Relaxed structures from a DFT study of Si(nPr)(OMe)3 adsorbed on bare α-MoO3(010)

They can include metastable forms and reference structures, such as a clean host or a free molecule. Learned potentials proposed many of the starting structures, and made any amorphous part.

A slab (C6H16Mo18O57Si), relaxed in r2SCAN+rVV10 with the first 27 atoms held:
98
Lattice="11.0355 0 0 0 11.7096 0 0 0 30" pbc="T T F"
O 2.753 3.767 5
O 6.432 3.767 5
O 10.111 3.767 5
O 2.753 7.671 5
O 6.432 7.671 5
O 10.111 7.671 5
O 2.753 11.574 5
O 6.432 11.574 5
O 10.111 11.574 5
Mo 2.754 3.602 6.657
Mo 6.432 3.602 6.657
Mo 10.111 3.602 6.657
Mo 2.754 7.505 6.657
Mo 6.432 7.505 6.657
Mo 10.111 7.505 6.657
Mo 2.754 11.409 6.657
Mo 6.432 11.409 6.657
Mo 10.111 11.409 6.657
O 2.754 1.868 6.876
O 6.432 1.868 6.876
O 10.111 1.868 6.876
O 2.754 5.771 6.876
O 6.432 5.771 6.876
O 10.111 5.771 6.876
O 2.754 9.674 6.876
O 6.432 9.674 6.876
O 10.111 9.674 6.876
O 0.915 0.002 7.199
O 4.593 0.001 7.195
O 8.272 -0.001 7.194
O 0.915 3.892 7.192
O 4.593 3.896 7.197
O 8.272 3.897 7.198
O 0.915 7.804 7.187
O 4.594 7.805 7.19
O 8.271 7.804 7.191
O 2.758 0.001 9.021
O 10.108 0 9.024
O 2.757 3.896 9.05
O 6.432 3.898 9.027
O 2.756 7.794 9.023
O 6.433 7.8 9.026
O 10.108 7.795 9.024
O 6.433 11.706 9.018
O 10.109 3.896 9.051
O 0.915 5.93 9.3
O 4.595 5.934 9.317
O 8.27 5.932 9.326
O 0.915 9.817 9.303
O 4.592 9.828 9.322
O 8.273 9.83 9.327
O 0.915 2.035 9.426
O 4.599 2.028 9.389
O 8.267 2.027 9.377
Mo 0.916 0.288 9.563
Mo 4.593 0.287 9.563
Mo 8.272 0.288 9.563
Mo 0.915 4.202 9.592
Mo 4.594 4.204 9.569
Mo 8.271 4.201 9.569
Mo 0.915 8.09 9.553
Mo 4.592 8.097 9.556
Mo 8.272 8.097 9.558
O 0.92 0.015 11.201
O 4.611 0.069 11.216
O 8.254 0.084 11.218
O 4.619 4.086 11.232
O 8.246 4.069 11.231
O 0.915 7.94 11.216
O 4.589 7.937 11.216
O 8.275 7.937 11.218
O 0.917 4.138 11.252
H 4.329 2.232 12.751
H 8.719 2.251 12.803
O 2.303 1.96 12.889
O 10.742 1.952 12.915
C 3.596 1.921 13.492
C 9.453 1.897 13.524
H 0.195 10.671 13.536
H 1.935 10.729 13.511
H 3.842 0.908 13.822
H 9.201 0.87 13.805
Si 1.014 1.875 13.904
H 0.113 4.711 13.937
H 1.886 4.712 13.903
C 1.073 10.738 14.186
H 3.656 2.601 14.349
H 9.404 2.533 14.414
C 1.01 4.487 14.521
H 1.149 8.592 14.52
C 1.039 0.351 14.96
O 1.019 3.132 14.951
C 1.128 9.519 15.097
H 1.027 5.122 15.406
H 0.167 0.374 15.626
H 1.907 0.416 15.629
H 2.02 9.543 15.728
H 0.258 9.485 15.757

A slab (C6H16Mo18O57Si), relaxed in r2SCAN+rVV10 with the first 27 atoms held:
98
Lattice="11.0355 0 0 0 11.7096 0 0 0 30" pbc="T T F"
O 2.753 3.767 5
O 6.432 3.767 5
O 10.111 3.767 5
O 2.753 7.671 5
O 6.432 7.671 5
O 10.111 7.671 5
O 2.753 11.574 5
O 6.432 11.574 5
O 10.111 11.574 5
Mo 2.754 3.602 6.657
Mo 6.432 3.602 6.657
Mo 10.111 3.602 6.657
Mo 2.754 7.505 6.657
Mo 6.432 7.505 6.657
Mo 10.111 7.505 6.657
Mo 2.754 11.409 6.657
Mo 6.432 11.409 6.657
Mo 10.111 11.409 6.657
O 2.754 1.868 6.876
O 6.432 1.868 6.876
O 10.111 1.868 6.876
O 2.754 5.771 6.876
O 6.432 5.771 6.876
O 10.111 5.771 6.876
O 2.754 9.674 6.876
O 6.432 9.674 6.876
O 10.111 9.674 6.876
O 0.917 0.003 7.203
O 4.59 0.005 7.204
O 0.916 3.89 7.198
O 4.591 3.889 7.195
O 8.272 3.9 7.197
O 0.913 7.805 7.186
O 4.594 7.806 7.184
O 8.272 7.803 7.194
O 8.272 11.706 7.185
O 2.754 0.004 9.046
O 6.438 -0.001 9.006
O 6.433 3.896 9.034
O 10.11 3.896 9.032
O 2.753 7.793 9.015
O 6.438 7.795 9.026
O 10.106 7.797 9.027
O 10.106 11.707 9.01
O 2.755 3.892 9.078
O 8.272 2.026 9.336
O 0.916 5.934 9.289
O 4.591 5.936 9.276
O 0.915 9.819 9.302
O 4.593 9.815 9.293
O 8.271 9.834 9.339
O 0.904 2.029 9.443
O 8.272 5.927 9.354
O 4.604 2.031 9.46
Mo 0.916 8.091 9.55
Mo 4.592 8.089 9.547
Mo 0.91 0.282 9.569
Mo 4.6 0.282 9.566
Mo 8.272 0.292 9.556
Mo 0.911 4.209 9.586
Mo 4.598 4.212 9.588
Mo 8.272 4.192 9.567
Mo 8.271 8.099 9.564
O 0.849 0.003 11.209
O 8.269 0.132 11.218
O 8.274 4.014 11.227
O 0.858 4.154 11.248
O 4.653 4.181 11.25
O 0.925 7.938 11.211
O 4.583 7.938 11.209
O 8.271 7.939 11.223
O 4.667 11.691 11.2
H 6.177 2.353 12.523
H 10.71 2.263 12.599
O 1.676 2.021 12.933
O 4.2 2.021 12.92
C 5.553 1.964 13.332
C 0.342 1.975 13.412
H 2.041 10.832 13.389
H 3.785 10.786 13.396
H 5.857 0.932 13.537
H 0.075 0.964 13.737
Si 2.946 1.908 13.96
H 2.058 4.71 13.971
H 3.833 4.716 13.971
C 2.91 10.79 14.054
H 5.732 2.573 14.224
H 0.19 2.67 14.245
H 2.856 8.622 14.202
C 2.947 4.5 14.574
C 2.942 0.335 14.937
C 2.872 9.496 14.857
O 2.952 3.148 15.026
H 2.944 5.148 15.45
H 3.747 9.413 15.506
H 1.985 9.456 15.493
H 2.079 0.342 15.615
H 3.822 0.316 15.591

A slab (C6H16Mo18O57Si), relaxed in r2SCAN+rVV10 with the first 27 atoms held:
98
Lattice="11.0355 0 0 0 11.7096 0 0 0 30" pbc="T T F"
O 2.753 3.767 5
O 6.432 3.767 5
O 10.111 3.767 5
O 2.753 7.671 5
O 6.432 7.671 5
O 10.111 7.671 5
O 2.753 11.574 5
O 6.432 11.574 5
O 10.111 11.574 5
Mo 2.754 3.602 6.657
Mo 6.432 3.602 6.657
Mo 10.111 3.602 6.657
Mo 2.754 7.505 6.657
Mo 6.432 7.505 6.657
Mo 10.111 7.505 6.657
Mo 2.754 11.409 6.657
Mo 6.432 11.409 6.657
Mo 10.111 11.409 6.657
O 2.754 1.868 6.876
O 6.432 1.868 6.876
O 10.111 1.868 6.876
O 2.754 5.771 6.876
O 6.432 5.771 6.876
O 10.111 5.771 6.876
O 2.754 9.674 6.876
O 6.432 9.674 6.876
O 10.111 9.674 6.876
O 0.914 3.901 7.191
O 4.594 3.901 7.194
O 8.271 3.9 7.195
O 0.92 7.805 7.205
O 4.588 7.803 7.202
O 8.271 7.802 7.181
O 0.92 11.702 7.199
O 4.588 11.704 7.199
O 8.271 11.708 7.184
O 2.755 3.895 9.023
O 6.432 3.895 9.035
O 10.109 3.895 9.032
O 6.44 7.8 9.004
O 10.103 7.8 8.997
O 6.44 11.704 9.008
O 10.102 11.706 9
O 2.755 7.804 9.078
O 2.753 11.699 9.098
O 0.918 2.03 9.312
O 4.59 2.025 9.331
O 8.271 2.028 9.349
O 0.914 5.919 9.325
O 4.594 5.922 9.34
O 8.271 5.928 9.34
O 8.272 9.833 9.329
O 0.903 9.836 9.391
O 4.604 9.836 9.376
Mo 0.9 0.299 9.571
Mo 4.606 0.292 9.581
Mo 8.272 0.291 9.557
Mo 0.916 4.188 9.559
Mo 4.592 4.189 9.564
Mo 8.272 4.194 9.568
Mo 0.903 8.095 9.566
Mo 4.606 8.097 9.573
Mo 8.274 8.1 9.552
O 8.28 0.111 11.215
O 0.769 0.193 11.226
O 4.725 0.168 11.236
O 0.929 4.029 11.221
O 4.576 4.025 11.225
O 8.273 4.037 11.228
O 0.793 7.869 11.211
O 4.714 7.899 11.222
O 8.28 7.939 11.213
H 3.045 1.532 12.788
H 3.029 6.71 12.781
O 2.712 8.709 13.066
O 2.694 11.248 13.073
H 10.825 9.08 13.234
H 10.729 10.821 13.308
C 2.603 0.874 13.539
C 2.633 7.376 13.549
H 1.559 1.167 13.686
H 1.595 7.094 13.752
H 8.534 9.794 13.885
C 10.703 9.919 13.927
Si 2.497 9.976 14.081
H 5.284 9.117 14.304
H 5.287 10.891 14.355
H 3.148 1.011 14.479
H 3.224 7.244 14.46
C 9.347 9.811 14.614
C 0.843 9.943 14.914
C 5.023 9.987 14.913
H 9.283 8.897 15.209
O 3.639 9.981 15.253
H 9.18 10.656 15.287
H 0.801 9.062 15.567
H 0.757 10.805 15.586
H 5.598 9.959 15.838

A slab (C6H16Mo18O57Si), relaxed in r2SCAN+rVV10 with the first 27 atoms held:
98
Lattice="11.0355 0 0 0 11.7096 0 0 0 30" pbc="T T F"
O 2.753 3.767 5
O 6.432 3.767 5
O 10.111 3.767 5
O 2.753 7.671 5
O 6.432 7.671 5
O 10.111 7.671 5
O 2.753 11.574 5
O 6.432 11.574 5
O 10.111 11.574 5
Mo 2.754 3.602 6.657
Mo 6.432 3.602 6.657
Mo 10.111 3.602 6.657
Mo 2.754 7.505 6.657
Mo 6.432 7.505 6.657
Mo 10.111 7.505 6.657
Mo 2.754 11.409 6.657
Mo 6.432 11.409 6.657
Mo 10.111 11.409 6.657
O 2.754 1.868 6.876
O 6.432 1.868 6.876
O 10.111 1.868 6.876
O 2.754 5.771 6.876
O 6.432 5.771 6.876
O 10.111 5.771 6.876
O 2.754 9.674 6.876
O 6.432 9.674 6.876
O 10.111 9.674 6.876
O 0.916 0 7.197
O 4.592 0.001 7.199
O 0.916 3.895 7.193
O 4.593 3.894 7.197
O 8.271 3.898 7.196
O 0.914 7.803 7.19
O 4.593 7.805 7.189
O 8.271 7.802 7.193
O 8.27 11.707 7.19
O 6.433 3.895 9.036
O 10.111 3.896 9.034
O 2.753 7.797 9.025
O 6.435 7.799 9.028
O 10.109 7.796 9.028
O 2.754 11.706 9.036
O 6.436 11.706 9.025
O 10.106 11.707 9.007
O 2.756 3.897 9.051
O 0.915 5.931 9.324
O 4.595 5.937 9.303
O 8.271 5.928 9.347
O 0.912 9.824 9.316
O 4.594 9.826 9.321
O 8.273 9.831 9.334
O 0.914 2.03 9.386
O 4.594 2.027 9.407
O 8.27 2.026 9.354
Mo 0.91 0.287 9.557
Mo 4.595 0.283 9.57
Mo 8.274 0.289 9.562
Mo 0.914 4.199 9.581
Mo 4.596 4.208 9.571
Mo 8.274 4.193 9.572
Mo 0.914 8.094 9.559
Mo 4.593 8.095 9.557
Mo 8.272 8.098 9.563
O 0.857 0.063 11.205
O 4.62 0.058 11.219
O 8.293 0.11 11.22
O 8.284 4.033 11.232
O 0.893 4.083 11.24
O 4.614 4.113 11.234
O 0.914 7.943 11.22
O 4.59 7.933 11.216
O 8.274 7.94 11.223
H 6.301 2.011 12.317
H 3.787 2.079 12.5
H 10.355 0.848 13.078
H 10.152 2.595 13.322
O 1.051 1.944 13.416
C 6.348 2.083 13.408
H 0.652 10.251 13.386
C 10.708 1.713 13.648
C 3.816 2.023 13.595
O 2.433 11.289 13.629
H 7.288 1.627 13.727
H 6.381 3.146 13.659
H 5.148 0.336 13.783
H 2.083 9.283 13.782
H 3.753 3.066 13.929
C 5.142 1.398 14.04
C 1.567 10.222 13.985
Si 2.288 1.127 14.114
H 10.5 1.537 14.709
H 1.305 10.263 15.045
H 5.22 1.447 15.131
O 2.033 1.057 15.734
H 1.171 2.943 15.993
C 1.819 2.226 16.509
H 2.768 2.72 16.738
H 1.343 1.936 17.445

A slab (C6H16Mo18O57Si), relaxed in r2SCAN+rVV10 with the first 27 atoms held:
98
Lattice="11.0355 0 0 0 11.7096 0 0 0 30" pbc="T T F"
O 2.753 3.767 5
O 6.432 3.767 5
O 10.111 3.767 5
O 2.753 7.671 5
O 6.432 7.671 5
O 10.111 7.671 5
O 2.753 11.574 5
O 6.432 11.574 5
O 10.111 11.574 5
Mo 2.754 3.602 6.657
Mo 6.432 3.602 6.657
Mo 10.111 3.602 6.657
Mo 2.754 7.505 6.657
Mo 6.432 7.505 6.657
Mo 10.111 7.505 6.657
Mo 2.754 11.409 6.657
Mo 6.432 11.409 6.657
Mo 10.111 11.409 6.657
O 2.754 1.868 6.876
O 6.432 1.868 6.876
O 10.111 1.868 6.876
O 2.754 5.771 6.876
O 6.432 5.771 6.876
O 10.111 5.771 6.876
O 2.754 9.674 6.876
O 6.432 9.674 6.876
O 10.111 9.674 6.876
O 8.284 11.697 7.143
O 0.916 3.872 7.204
O 4.587 3.889 7.188
O 8.278 3.898 7.182
O 0.914 7.818 7.194
O 4.592 7.805 7.177
O 8.277 7.803 7.19
O 4.574 11.702 7.152
O 0.915 0.022 7.338
O 6.419 0.025 8.952
O 2.719 3.873 9.046
O 6.435 3.94 9.014
O 10.15 3.878 9.026
O 2.755 7.848 8.997
O 6.437 7.785 9.021
O 10.123 7.867 9.026
O 2.786 11.672 9.008
O 10.053 11.658 8.988
O 8.274 2.043 9.296
O 0.918 5.943 9.269
O 4.548 5.903 9.307
Mo 0.892 0.185 9.412
O 4.591 2.038 9.397
O 8.318 5.896 9.364
O 4.612 9.81 9.35
O 8.237 9.823 9.385
Mo 8.237 0.273 9.541
O 0.937 9.836 9.517
Mo 4.593 0.257 9.567
Mo 8.278 4.134 9.573
Mo 0.916 4.217 9.58
Mo 4.599 4.15 9.574
Mo 0.932 8.031 9.58
Mo 4.602 8.054 9.564
Mo 8.274 8.057 9.578
O 0.89 1.885 9.672
H 10.107 10.23 11.09
O 4.682 0.063 11.223
O 8.182 0.191 11.211
O 8.268 3.981 11.236
O 4.66 4.095 11.241
O 0.957 7.78 11.232
O 4.576 7.907 11.229
O 8.301 7.913 11.242
O 0.894 4.17 11.251
O 0.591 11.588 11.519
C 10.695 10.527 11.948
O 2.425 1.562 12.275
H 9.945 2.046 12.276
H 0.236 9.689 12.325
H 2.703 9.929 12.252
H 4.337 2.228 12.551
H 10.046 10.939 12.717
Si 1.313 0.583 12.901
H 2.725 4.083 13.028
C 3.45 2.084 13.163
C 10.285 2.262 13.293
H 10.777 3.234 13.304
C 2.847 10.141 13.317
H 3.86 10.516 13.458
O 0.139 1.246 13.771
C 3.019 3.381 13.81
O 1.89 11.09 13.8
H 3.687 1.331 13.924
H 2.712 9.217 13.877
H 9.42 2.277 13.953
H 5.018 4.182 14.028
H 2.134 3.201 14.431
C 4.148 3.963 14.65
H 3.839 4.891 15.13
H 4.459 3.269 15.434

A slab (C6H16Mo18O57Si), relaxed in r2SCAN+rVV10 with the first 27 atoms held:
98
Lattice="11.0355 0 0 0 11.7096 0 0 0 30" pbc="T T F"
O 2.753 3.767 5
O 6.432 3.767 5
O 10.111 3.767 5
O 2.753 7.671 5
O 6.432 7.671 5
O 10.111 7.671 5
O 2.753 11.574 5
O 6.432 11.574 5
O 10.111 11.574 5
Mo 2.754 3.602 6.657
Mo 6.432 3.602 6.657
Mo 10.111 3.602 6.657
Mo 2.754 7.505 6.657
Mo 6.432 7.505 6.657
Mo 10.111 7.505 6.657
Mo 2.754 11.409 6.657
Mo 6.432 11.409 6.657
Mo 10.111 11.409 6.657
O 2.754 1.868 6.876
O 6.432 1.868 6.876
O 10.111 1.868 6.876
O 2.754 5.771 6.876
O 6.432 5.771 6.876
O 10.111 5.771 6.876
O 2.754 9.674 6.876
O 6.432 9.674 6.876
O 10.111 9.674 6.876
O 4.574 0 7.149
O 8.285 11.704 7.135
O 0.916 3.868 7.218
O 4.588 3.888 7.188
O 8.277 3.901 7.182
O 0.913 7.799 7.202
O 4.593 7.81 7.17
O 8.276 7.808 7.183
O 0.917 0.003 7.332
O 6.425 0.02 8.928
O 2.751 3.871 9.048
O 6.434 3.932 9.011
O 10.12 3.879 9.025
O 6.438 7.769 9.004
O 2.782 7.859 8.997
O 10.089 7.871 9.027
O 10.003 11.665 9.02
O 2.838 11.68 9.057
O 8.248 2.05 9.294
O 0.919 5.906 9.337
O 4.569 5.926 9.279
O 4.665 9.829 9.339
Mo 0.89 0.088 9.406
O 4.626 2.043 9.429
O 8.297 5.919 9.352
O 8.192 9.843 9.386
Mo 4.601 8.089 9.548
O 0.926 9.835 9.459
Mo 4.611 0.284 9.584
Mo 8.224 0.309 9.55
O 0.893 1.838 9.553
Mo 0.916 4.136 9.585
Mo 4.598 4.196 9.563
Mo 8.278 4.178 9.562
Mo 0.927 7.938 9.596
Mo 8.269 8.094 9.568
H 10.108 10.202 11.093
O 4.734 0.048 11.234
O 8.157 0.21 11.221
O 0.893 4.043 11.249
O 8.283 4.006 11.226
O 4.638 4.146 11.233
O 4.567 7.917 11.213
O 8.302 7.922 11.232
O 0.96 7.798 11.255
O 0.587 11.565 11.522
C 10.669 10.527 11.96
H 2.718 9.911 12.127
O 2.453 1.516 12.239
H 9.981 2.031 12.392
H 4.363 2.212 12.449
H 0.191 9.698 12.384
H 10 10.97 12.693
Si 1.362 0.527 12.887
C 3.512 2.019 13.097
H 2.752 4.01 13.094
C 2.872 10.05 13.202
C 10.364 2.215 13.4
H 10.865 3.182 13.417
H 3.903 10.365 13.364
H 2.691 9.102 13.705
O 1.967 11.018 13.745
O 0.225 1.179 13.813
H 3.805 1.236 13.806
C 3.095 3.276 13.827
H 5.097 4.086 13.982
H 9.526 2.22 14.095
H 2.247 3.053 14.483
C 4.259 3.834 14.635
H 3.968 4.738 15.168
H 4.612 3.111 15.374
